Relaxed structures: amorphous Si57B31Al12 oxynitride with 15% N

A learned potential made each cell by melting and quenching, and DFT then relaxed it at 0 K.

A cell of the glass, with its volume free (Al4B11N9O51Si21), relaxed in r2SCAN+rVV10:
96
Lattice="10.9066 0 0 0 10.9066 0 0 0 10.9066" pbc="T T T"
O 10.242 2.208 0.001
O 6.038 8.099 0.469
O 8.526 0.579 0.944
O 3.922 10.132 0.873
O 10.188 7.956 1.179
O 1.84 2.767 1.261
Si 3.273 3.539 1.503
Si 3.618 6.387 1.475
B 6.208 7.251 1.514
O 1.4 9.711 1.594
O 5.209 6.327 1.727
O 3.091 7.813 1.879
Si 2.968 9.435 1.955
B 8.268 1.264 2.112
N 7.238 2.363 2.14
O 2.973 5.04 2.102
B 7.97 3.603 2.216
Si 0.162 8.838 2.211
O 7.337 4.797 2.32
O 7.297 7.32 2.333
O 4.37 2.814 2.405
O 9.347 3.579 2.4
O 9.955 9.82 2.865
Si 5.754 2.219 3.037
O 5.507 0.62 3.112
Si 7.905 6.061 3.172
N 9.139 1.15 3.275
O 9.482 6.164 3.348
O 0.806 7.858 3.314
B 10.163 0.153 3.391
O 3.44 9.925 3.427
Si 9.574 2.757 3.811
O 0.482 0.398 3.973
Si 4.797 10.488 4.131
B 1.057 1.632 4.233
O 0.236 2.753 4.233
Al 10.645 6.965 4.248
O 5.86 9.249 4.245
O 2.366 1.725 4.49
O 5.869 2.844 4.529
O 7.313 5.929 4.675
O 8.637 3.421 4.921
O 8.235 8.524 5.389
Al 7.069 3.405 5.648
Si 6.645 8.854 5.587
N 4.614 0.304 5.695
Al 3.482 1.727 5.779
O 10.537 7.283 5.896
Si 7.006 6.288 6.22
O 5.952 7.513 6.209
O 3.479 3.369 6.512
O 6.299 4.855 6.615
Si 9.26 7.985 6.578
B 5.577 0.082 6.74
O 6.563 10.042 6.665
O 7.344 2.58 7.142
B 2.385 3.067 7.228
O 2.325 1.604 7.33
N 8.291 6.735 7.315
O 9.717 9.28 7.428
O 1.337 3.765 7.677
O 5.645 0.836 7.9
Al 5.809 4.646 8.329
Si 6.759 1.878 8.42
O 10.041 4.99 8.403
N 1.368 10.105 8.372
Si 2.136 0.677 8.704
Si 0.696 4.816 8.732
Si 8.653 5.79 8.741
O 1.571 6.162 8.655
Si 10.661 9.729 8.687
N 4.247 5.409 8.834
N 3.326 8.256 8.802
B 2.737 9.482 8.776
Si 3.074 6.704 8.986
O 5.635 2.992 9.127
O 7.346 4.932 9.05
N 3.494 10.708 9.174
O 9.935 0.066 9.468
O 7.869 1.615 9.546
O 10.597 8.462 9.673
O 1.616 1.723 9.795
B 3.932 4.991 10.145
O 8.936 6.562 10.147
O 0.891 4.21 10.228
O 6.082 10.132 10.243
B 4.847 2.697 10.274
Si 9.137 1.087 10.428
Si 4.589 10.762 10.448
O 8.134 8.992 10.609
Si 9.426 7.995 10.676
O 4.851 1.451 10.76
Si 0.875 2.71 10.831
O 3.238 6.119 10.758
B 6.778 9.076 10.756
N 4.082 3.769 10.854

A cell of the glass, with its volume free (Al5B12N9O54Si21), relaxed in r2SCAN+rVV10:
101
Lattice="11.0724 0 0 0 11.0724 0 0 0 11.0724" pbc="T T T"
O 7.204 2.007 0.018
O 1.577 5.067 0.006
Al 8.208 0.473 0.067
O 9.98 5.578 0.113
Si 3.688 2.386 0.477
Si 7.039 8.515 0.829
O 7.585 10.044 0.779
Si 1.277 8.234 0.921
N 9.746 1.268 0.967
O 8.289 7.445 1.022
O 2.262 2.55 1.242
Si 9.681 6.686 1.239
O 10.863 7.817 1.283
O 1.656 9.746 1.317
O 4.892 2.132 1.545
Al 4.333 7.054 1.698
O 2.378 7.303 1.76
O 4.137 10.792 1.897
N 5.806 8.057 1.993
O 0.443 3.745 2.25
B 9.622 1.557 2.257
B 5.96 2.472 2.286
B 1.656 3.087 2.345
Si 2.664 10.433 2.362
O 6.359 3.732 2.55
O 9.84 5.835 2.639
B 2.369 6.363 2.851
O 6.55 1.385 3.03
O 1.824 0.491 3.141
N 3.712 6.083 3.156
Al 5.158 0.175 3.285
Si 11.035 4.938 3.267
O 1.26 5.896 3.416
N 9.326 1.765 3.507
O 3.049 9.321 3.543
O 2.237 2.979 3.59
Si 6.171 8.385 3.649
O 7.493 5.635 3.825
O 7.747 7.995 3.851
O 5.883 9.894 4.012
Si 6.703 4.275 4.064
Si 2.571 1.495 4.202
Si 7.866 1.638 4.221
O 4.124 1.15 4.292
B 8.1 6.767 4.31
B 2.217 8.795 4.384
Si 4.493 6.038 4.646
O 10.695 4.416 4.75
O 5.349 7.405 4.719
O 5.32 4.672 4.8
O 7.381 3.059 4.875
N 1.371 8.161 5.088
O 7.695 0.394 5.219
O 8.972 6.671 5.346
O 1.812 1.298 5.616
O 3.508 5.972 6.058
Si 10.855 4.448 6.35
Al 1.957 7.033 6.262
B 8.267 10.843 6.29
O 2.816 3.485 6.538
O 8.201 9.465 6.463
O 0.874 5.667 6.743
Si 1.741 2.315 6.854
O 0.297 3.046 6.936
Si 8.63 6.217 6.855
O 7.16 5.617 7.048
O 9.553 4.918 7.137
O 8.885 0.545 7.237
Si 3.648 4.652 7.248
O 5.136 4.139 7.463
B 8.764 8.889 7.595
O 8.892 7.53 7.769
N 1.615 7.518 7.974
B 0.899 6.3 8.127
O 2.087 1.57 8.219
Si 6.354 4.879 8.265
B 9.159 0.022 8.491
O 2.998 5.192 8.604
O 9.196 9.696 8.609
O 5.621 6.181 8.926
O 0.206 5.613 9.02
O 2.216 10.139 8.978
Si 2.35 8.523 9.102
O 3.966 8.257 9.163
N 7.136 3.906 9.33
Si 2.142 0.6 9.507
N 9.298 0.803 9.646
O 5.856 11.068 9.704
Si 5.085 7.329 9.864
B 4.781 0.458 10.056
B 7.17 2.939 10.19
O 10.791 3.231 10.26
Al 3.149 5.104 10.349
O 0.859 0.882 10.407
N 3.569 1.023 10.435
Si 0.115 4.798 10.435
Si 10.478 1.628 10.539
O 1.662 8.022 10.476
O 6.292 8.158 10.487
O 4.049 3.708 10.75
O 4.214 6.49 11.062

A cell of the glass, with its volume free (Al4B12N10O53Si22), relaxed in r2SCAN+rVV10:
101
Lattice="10.9213 0 0 0 10.9213 0 0 0 10.9213" pbc="T T T"
O 2.602 6.34 0.064
O 7.566 7.19 0.122
Si 4.168 6.834 0.204
Si 8.158 5.712 0.275
Si 2.859 4.779 0.461
O 5.283 2.829 0.64
O 0.876 8.889 0.576
B 2.031 9.581 0.582
B 10.427 8.973 0.843
O 4.487 5.23 0.871
O 9.611 5.715 1.07
O 7.121 4.817 1.178
N 3.281 1.503 1.271
O 4.506 7.872 1.347
B 4.676 1.833 1.426
Si 5.706 4.165 1.419
O 2.037 4.206 1.67
N 2.956 9.714 1.675
B 4.225 9.083 1.993
N 10.053 9.101 2.239
O 5.522 1.277 2.329
Si 2.615 0.373 2.365
B 10.05 5.898 2.366
O 0.966 0.379 2.564
O 0.453 5.889 2.755
N 5.198 9.572 2.931
O 5.404 3.981 2.96
Si 1.662 4.855 3.132
B 8.999 9.328 3.235
O 9.107 6.142 3.338
Si 0.046 10.188 3.325
Si 5.083 0.252 3.502
O 3.445 0.423 3.745
O 7.968 8.451 3.742
N 3.184 5.354 3.797
O 1.209 3.642 4.025
O 9.438 10.402 3.993
B 3.626 6.704 4.072
Al 6.02 8.534 4.149
Si 4.412 4.186 4.217
O 2.6 7.627 4.157
N 5.032 6.996 4.256
Si 8.519 6.993 4.539
O 0.948 9.552 4.484
O 3.865 2.77 4.688
O 5.996 0.496 4.783
B 5.839 6.058 4.958
O 7.173 6.421 5.155
O 5.391 4.827 5.346
Si 1.888 8.52 5.289
N 9.977 3.336 5.425
Si 0.688 3.29 5.536
O 9.488 7.41 5.728
O 1.613 1.928 5.847
O 6.113 9.118 5.876
Si 3.215 2.104 6.044
O 3.14 9.171 6.086
O 0.991 7.781 6.421
Al 5.507 10.888 6.353
O 3.985 0.799 6.532
Si 9.105 3.122 6.769
N 1.351 4.417 6.789
O 8.54 1.578 7.003
Si 10.439 7.505 7.049
O 3.5 3.294 7.144
O 5.201 6.859 7.097
O 7.809 4.087 7.165
B 2.723 4.407 7.287
Si 5.794 8.346 7.302
B 3.287 9.667 7.35
O 6.408 0.352 7.943
O 10.467 6.158 7.944
N 4.631 9.548 7.906
Si 0.195 4.662 8.037
O 3.278 5.453 8.025
O 9.889 8.698 8.005
O 2.155 10.079 8.002
O 10.032 3.468 8.109
O 7.044 8.281 8.292
Si 7.824 1.147 8.361
Si 4.802 5.913 8.387
Si 7.306 4.059 8.707
O 5.79 4.656 8.687
Si 5.315 10.59 9.132
O 8.626 10.899 9.129
O 7.378 2.471 9.198
Si 9.761 9.755 9.223
B 1.534 10.347 9.156
O 0.229 10.56 9.264
O 1.623 1.985 9.502
O 0.978 4.404 9.467
O 4.435 0.904 9.553
B 1.758 3.304 9.667
N 4.975 7.007 9.712
O 8.199 4.941 9.761
Al 6.543 8.077 9.971
O 3.014 3.627 10.27
O 6.011 9.739 10.289
Al 3.021 1.362 10.396
O 2.302 10.414 10.367
O 9.577 9.05 10.694

A cell of the glass, with its volume free (Al5B12N9O54Si21), relaxed in r2SCAN+rVV10:
101
Lattice="10.9772 0 0 0 10.9772 0 0 0 10.9772" pbc="T T T"
Si 5.355 2.557 0.023
Si 2.279 2.565 0.068
O 4.629 5.675 0.114
N 3.819 3.276 0.246
O 4.99 8.232 0.214
O 2.551 9.349 0.16
O 7.659 9.462 0.291
O 2.506 0.974 0.387
Si 1.608 10.641 0.532
N 6.033 1.292 0.717
O 9.435 0.388 0.864
Si 0.659 6.521 0.871
O 1.136 3.049 1.136
B 7.666 6.046 1.085
Si 5.096 6.824 1.063
Si 8.561 10.142 1.468
O 0.911 7.923 1.558
O 8.666 5.317 1.661
O 6.567 6.541 1.736
O 1.012 10.419 2.029
O 0.718 5.466 2.077
O 9.626 9.085 2.085
O 4.06 6.918 2.282
Al 6.492 1.296 2.406
Si 0.645 3.874 2.42
Si 0.245 9.059 2.457
O 10.038 3.723 2.738
O 7.591 10.728 2.661
B 9.011 4.633 2.789
O 7.348 2.684 3.005
O 1.551 3.471 3.707
Si 3.994 6.608 3.846
O 5.81 0.558 3.96
O 0.518 8.666 3.973
N 8.334 4.876 4.079
O 3.522 5.09 4.138
Si 7.09 10.357 4.274
O 6.079 9.024 4.422
Si 7.669 3.279 4.47
O 5.499 6.665 4.516
O 3.227 7.864 4.485
O 8.531 9.381 4.5
Si 2.873 3.671 4.633
B 6.297 7.713 4.688
O 3.825 2.411 4.762
B 8.712 8.211 5.03
O 9 2.545 5.116
Si 8.675 5.948 5.315
O 1.131 6.214 5.344
O 7.544 7.339 5.273
N 9.773 7.305 5.338
Si 0.475 7.728 5.269
Al 5.32 1.642 5.371
O 7.615 0.341 5.52
O 6.428 3.02 5.452
O 10.36 0.167 5.551
Si 9.013 1.122 5.805
O 2.319 4.066 6.202
Al 3.226 8.208 6.154
N 1.416 8.517 6.478
O 8.488 5.076 6.619
Si 1.98 5.641 6.599
O 3.466 6.47 6.722
B 10.3 0.039 6.949
N 5.009 0.497 6.93
O 4.819 8.548 7.128
O 9.4 1.009 7.402
B 3.872 1.248 7.497
B 0.999 9.332 7.547
O 3.85 2.568 7.668
O 10.815 10.021 7.677
O 2.702 0.526 7.815
Si 5.322 10.089 7.896
B 8.538 5.004 7.977
Al 4.721 6.834 7.965
Al 2.53 3.594 8.237
N 1.454 5.458 8.153
O 5.98 5.777 8.386
O 7.704 4.157 8.622
O 9.407 5.806 8.641
O 1.887 9.454 8.607
O 6.779 9.777 8.584
B 2.866 10.396 8.564
B 6.449 4.578 8.978
O 3.546 4.817 9.231
N 4.154 10.052 9.168
O 3.473 7.391 9.253
O 8.773 8.208 9.259
Si 2.417 6.028 9.389
O 1.712 2.819 9.555
O 9.102 10.762 9.596
Si 8.005 9.583 9.655
N 5.715 3.831 9.936
Si 9.104 6.759 9.898
Si 3.792 8.807 10.278
B 4.411 4.449 10.411
O 0.341 10.801 10.482
B 9.984 0.059 10.604
O 7.777 6.328 10.728
O 1.876 6.162 10.864
O 10.348 6.707 10.903

A cell of the glass, with its volume free (Al5B11N10O53Si22), relaxed in r2SCAN+rVV10:
101
Lattice="10.7349 0 0 0 10.7349 0 0 0 10.7349" pbc="T T T"
O 1.156 1.065 0.202
O 2.446 3.272 0.195
O 9.86 10.035 0.316
O 7.508 7.783 0.424
O 9.425 1.944 0.488
O 4.726 0.434 0.623
O 4.413 4.795 0.764
O 9.437 6.407 0.838
Si 1.725 2.184 1.162
B 8.432 7.253 1.275
Si 3.54 8.212 1.503
B 10.021 10.136 1.64
B 9.792 2.153 1.885
O 2.938 9.661 1.9
Si 3.842 0.285 1.957
O 5.068 8.177 2.028
O 2.818 6.925 2.121
O 2.89 1.586 2.167
N 0.443 2.725 2.204
O 6.238 3.449 2.225
Si 5.135 4.659 2.231
O 9.743 0.618 2.376
O 10.403 9.04 2.407
O 5.929 6.034 2.542
O 8.862 2.98 2.589
O 1.707 4.914 2.609
O 8.298 7.579 2.584
B 1.974 6.221 2.881
B 5.667 7.318 2.917
O 4.861 0.174 3.174
Si 7.397 2.956 3.254
Si 0.815 3.841 3.446
O 4.134 4.382 3.467
Si 9.356 8.402 3.5
N 7.292 1.395 3.894
O 1.303 6.83 3.902
Al 8.914 0.577 3.983
O 5.919 7.726 4.201
Si 5.781 0.806 4.349
B 0.095 6.342 4.33
O 8.748 9.643 4.257
O 7.358 4.044 4.512
N 10.594 4.878 4.536
O 9.891 7.282 4.563
N 1.797 2.94 4.706
Al 3.766 3.244 4.68
O 1.765 10.682 4.729
O 10.226 1.41 4.887
O 4.946 2.053 4.93
Si 1.077 1.361 5.122
O 3.772 8.83 5.235
Si 5.419 8.749 5.341
O 5.965 10.266 5.338
Si 2.796 9.968 5.818
Si 7.628 4.179 6.07
Si 10.024 4.623 6.148
O 9.037 3.181 6.437
O 8.622 5.459 6.417
O 8.034 8.807 6.426
Si 1.807 3.345 6.514
N 3.464 3.777 6.532
O 3.442 0.453 6.622
O 9.028 0.185 6.82
O 5.85 8.116 6.79
N 1.105 1.764 6.877
O 6.237 4.023 6.887
B 9.07 9.578 6.856
Al 9.86 1.655 7.115
N 1.876 9.239 7.128
N 0.665 4.464 7.196
O 1.616 6.824 7.299
B 7.077 8.472 7.292
O 10.175 8.891 7.333
Si 4.774 3.791 7.542
B 2.392 7.914 7.501
B 0.556 9.513 7.727
Al 2.243 0.544 7.959
O 3.585 7.724 8.078
Si 1.307 5.633 8.363
O 7.4 8.534 8.619
O 0.628 10.54 8.65
O 9.65 1.838 8.885
O 5.891 1.35 9.231
N 4.784 3.551 9.169
O 2.62 5.113 9.192
O 3.256 0.905 9.259
O 8.223 6.15 9.272
O 0.191 6.282 9.331
O 4.994 9.615 9.253
Si 4.437 8.111 9.381
B 6.111 2.701 9.493
O 5.596 6.978 9.539
Si 4.692 0.398 9.743
Si 7.178 7.327 9.654
N 7.298 3.288 9.77
Si 8.848 2.873 9.987
Al 10.447 0.644 10.108
O 9.817 4.18 10.08
Si 9.579 5.761 10.081
Si 3.561 4.196 10.245
O 3.428 8.029 10.636

A cell of the glass, with its volume free (Al4B11N9O51Si21), relaxed in r2SCAN+rVV10:
96
Lattice="10.6471 0 0 0 10.6471 0 0 0 10.6471" pbc="T T T"
O 2.847 2.783 0.078
O 9.013 4.556 0.24
N 7.169 6.281 0.288
Al 5.58 5.197 0.51
Si 0.469 7.489 0.602
O 3.586 8.4 0.634
O 6.276 8.532 0.552
B 8.588 5.87 0.813
O 9.621 6.837 0.758
O 3.611 0.353 0.899
B 6.911 7.478 1.115
O 1.135 0.945 1.184
Si 2.626 1.595 1.196
O 1.685 6.567 1.157
O 4.359 6.043 1.308
O 5.986 3.794 1.433
O 0.588 8.923 1.372
Si 7.947 0.76 1.451
Si 3.185 7.096 1.536
O 9.351 10.636 1.464
Al 8.988 3.678 1.838
Si 0.233 10.425 1.87
O 8.079 2.255 2.01
O 6.907 10.533 2.336
O 10.571 3.534 2.382
O 8.329 5.319 2.36
N 7.262 7.662 2.515
O 3.023 2.183 2.654
B 5.86 3.578 2.69
O 3.089 7.326 3.141
Si 6.571 9.152 3.09
O 4.969 8.996 3.216
B 0.568 3.879 3.503
Si 7.999 6.486 3.546
O 0.433 10.498 3.477
O 0.711 5.192 3.869
N 5.797 3.533 3.973
Si 2.61 2.363 4.217
Si 3.96 8.167 4.187
O 1.113 2.904 4.295
O 9.387 6.849 4.254
O 7.064 9.271 4.634
B 10.484 0.166 4.673
O 9.539 1.164 4.723
O 3.537 3.464 4.942
B 4.837 3.811 4.924
O 7.079 6.099 4.855
Si 0.138 6.294 4.873
O 1.095 7.565 4.917
O 2.718 1.008 5.062
N 3.027 9.289 5.076
O 4.77 7.204 5.243
B 3.579 10.611 5.177
O 4.914 0.188 5.335
O 7.244 1.134 5.272
B 8.477 1.689 5.397
Si 6.446 10.439 5.593
Si 1.518 8.862 5.761
N 0.238 10.041 5.84
Si 5.829 6.174 5.872
O 5.163 4.665 6.037
O 8.528 2.763 6.292
O 0.012 5.674 6.371
O 6.603 9.828 7.077
O 8.79 8.847 7.171
O 1.252 3.321 7.271
O 1.764 8.371 7.301
Si 9.925 10.028 7.267
O 9.072 0.692 7.529
Si 0.969 4.971 7.485
B 2.563 3.676 7.568
N 2.643 5.195 7.559
O 5.867 6.282 7.561
B 7.527 9.047 7.707
Si 8.327 2.077 7.772
Al 4.424 4.872 7.81
N 3.752 3.022 8
O 6.817 1.67 8.234
O 8.238 5.39 8.5
O 0.178 9.946 8.595
Si 1.42 8.935 8.778
O 9.075 2.933 8.908
O 0.146 5.026 8.911
Al 7.152 6.617 8.931
N 7.192 8.416 8.949
Si 9.322 4.484 9.229
O 2.659 9.783 9.358
Si 6.192 0.956 9.585
Si 4.052 3.028 9.632
O 4.854 4.597 9.643
O 0.861 7.734 9.694
N 5.35 10.087 9.678
B 6.29 8.999 9.884
O 5.209 2.065 10.174
O 7.485 0.772 10.547
Si 3.824 9.802 10.49
